Relaxed structures from a DFT study of Al on Ga's site next to interstitial N in GaN (P63mc)

They can include metastable forms, forms that only their symmetry keeps from distorting, and reference structures, such as a clean host or a free molecule. Many lattices were held, and may come from another functional. Learned potentials proposed many of the starting structures, and made any amorphous part.

A supercell with the defect (1 Al, 77 Ga and 79 N atoms, charge -1), relaxed in r2SCAN:
157
Lattice="11.1438 -2.7574 5.1846 -1.592 -8.2721 10.3692 6.3679 -5.5148 -10.3692" pbc="T T T"
N 7.966 -6.44 -8.419
Ga 6.356 -7.323 -7.775
N 12.726 -7.358 -5.827
N 6.372 -7.344 -5.829
N 9.554 -7.344 -5.822
N 4.776 -4.584 -5.837
Ga 6.357 -9.174 -5.161
Ga 9.556 -9.179 -5.17
Ga 4.787 -6.421 -5.205
Ga 7.959 -6.434 -5.176
Ga 11.144 -6.427 -5.185
N 4.799 -6.425 -3.278
N 6.364 -9.18 -3.212
N 9.555 -9.185 -3.219
N 12.729 -9.188 -3.229
N 15.903 -9.173 -3.23
N 7.959 -6.437 -3.224
N 11.143 -6.43 -3.23
N 3.19 -3.687 -3.231
N 6.368 -3.678 -3.237
Ga 4.789 -10.136 -2.595
Ga 7.959 -10.114 -2.599
Ga 11.141 -10.117 -2.597
Ga 14.32 -10.103 -2.591
Ga 9.551 -7.35 -2.585
Ga 12.734 -7.351 -2.589
Ga 6.357 -7.341 -2.552
Ga 15.916 -7.334 -2.6
Ga 4.782 -4.61 -2.591
Ga 7.957 -4.598 -2.589
N 3.613 -7.714 -0.857
N 6.408 -12.916 -0.65
N 4.868 -10.237 -0.657
N 7.976 -10.113 -0.642
N 11.154 -10.114 -0.637
N 14.331 -10.113 -0.639
N 9.573 -7.354 -0.636
N 12.744 -7.356 -0.634
N 6.398 -7.315 -0.599
N 4.801 -4.645 -0.643
N 7.972 -4.593 -0.637
N 11.144 -4.597 -0.64
N 3.2 -1.879 -0.636
Ga 4.819 -12.022 0.001
Ga 7.969 -11.953 -0.008
Ga 11.145 -11.954 -0.005
Ga 14.328 -11.97 -0.033
Ga 6.373 -9.179 -0.013
Ga 9.559 -9.192 -0.001
Ga 12.743 -9.193 0.01
Al 4.804 -6.433 0.035
Ga 7.986 -6.433 0.016
Ga 11.153 -6.434 0.002
Ga 14.334 -6.429 0.001
Ga 3.187 -3.744 0.004
Ga 6.365 -3.689 -0.007
Ga 1.615 -0.952 -0.005
N 3.007 -6.856 0.194
N 7.967 -11.954 1.949
N 14.34 -12.003 1.898
N 3.193 -9.241 1.906
N 6.379 -9.194 1.947
N 11.151 -6.432 1.949
N 6.375 -3.664 1.949
N 9.553 -14.704 1.952
N 4.79 -11.966 1.953
N 11.148 -11.946 1.95
N 9.56 -9.191 1.954
N 12.754 -9.199 1.977
N 4.908 -6.405 1.957
N 7.999 -6.431 1.967
N 3.18 -3.689 1.963
N 9.552 -3.675 1.952
N 1.412 -6.321 2.095
Ga 3.151 -7.29 2.261
Ga 14.368 -10.156 2.511
Ga 6.378 -12.876 2.594
Ga 9.558 -12.867 2.593
Ga 12.741 -12.87 2.577
Ga 4.782 -10.109 2.58
Ga 7.961 -10.113 2.582
Ga 11.149 -10.108 2.599
Ga 6.403 -7.355 2.609
Ga 9.568 -7.352 2.601
Ga 12.736 -7.347 2.604
Ga 4.789 -4.605 2.595
Ga 7.958 -4.595 2.591
Ga 11.141 -4.592 2.593
Ga 3.19 -1.847 2.59
Ga 6.368 -1.838 2.587
Ga 1.554 -4.525 2.655
N 3.169 -7.345 4.434
N 14.319 -15.618 4.545
N 6.369 -12.87 4.547
N 9.56 -12.859 4.548
N 12.718 -12.885 4.529
N 1.586 -10.112 4.536
N 4.764 -10.113 4.534
N 7.929 -10.118 4.537
N 11.078 -10.098 4.546
N 12.651 -7.241 4.536
N 7.947 -4.591 4.548
N 11.119 -4.546 4.542
N 6.367 -7.36 4.562
N 9.532 -7.343 4.557
N 1.585 -4.558 4.595
N 4.768 -4.587 4.55
Ga 14.394 -12.126 5.146
Ga 3.174 -9.152 5.133
Ga 1.606 -6.439 5.133
Ga 4.737 -6.449 5.13
Ga 12.719 -14.713 5.183
Ga 7.959 -11.951 5.184
Ga 4.774 -11.944 5.18
Ga 11.156 -11.93 5.195
Ga 6.344 -9.195 5.18
Ga 9.489 -9.186 5.191
Ga 7.938 -6.427 5.192
Ga 11.088 -6.36 5.194
Ga 6.354 -3.679 5.188
Ga 9.527 -3.658 5.187
Ga 12.454 -9 5.321
N 12.723 -14.701 7.134
N 7.955 -11.949 7.138
N 11.139 -11.932 7.145
N 3.174 -9.189 7.11
N 6.345 -9.195 7.132
N 9.499 -9.186 7.142
N 1.591 -6.433 7.115
N 4.762 -6.432 7.109
N 7.946 -6.427 7.144
N 11.109 -6.386 7.143
Ga 9.55 -12.864 7.776
Ga 12.74 -12.853 7.767
Ga 1.601 -10.123 7.779
Ga 4.755 -10.112 7.766
Ga 7.927 -10.11 7.78
Ga 11.075 -10.104 7.836
Ga 0.013 -7.365 7.764
Ga 3.178 -7.354 7.758
Ga 6.345 -7.353 7.756
Ga 9.543 -7.346 7.775
N 4.771 -10.118 9.722
N 7.95 -10.109 9.731
N 3.19 -7.362 9.72
N 6.358 -7.36 9.709
N 9.563 -7.359 9.724
N 11.118 -10.124 9.772
Ga 11.144 -11.96 10.38
Ga 7.961 -11.946 10.369
Ga 3.18 -9.203 10.366
Ga 6.357 -9.195 10.362
Ga 9.541 -9.194 10.382
N 11.15 -11.967 12.329
N 6.365 -9.195 12.315
N 9.554 -9.214 12.324
Ga 7.956 -10.112 12.961
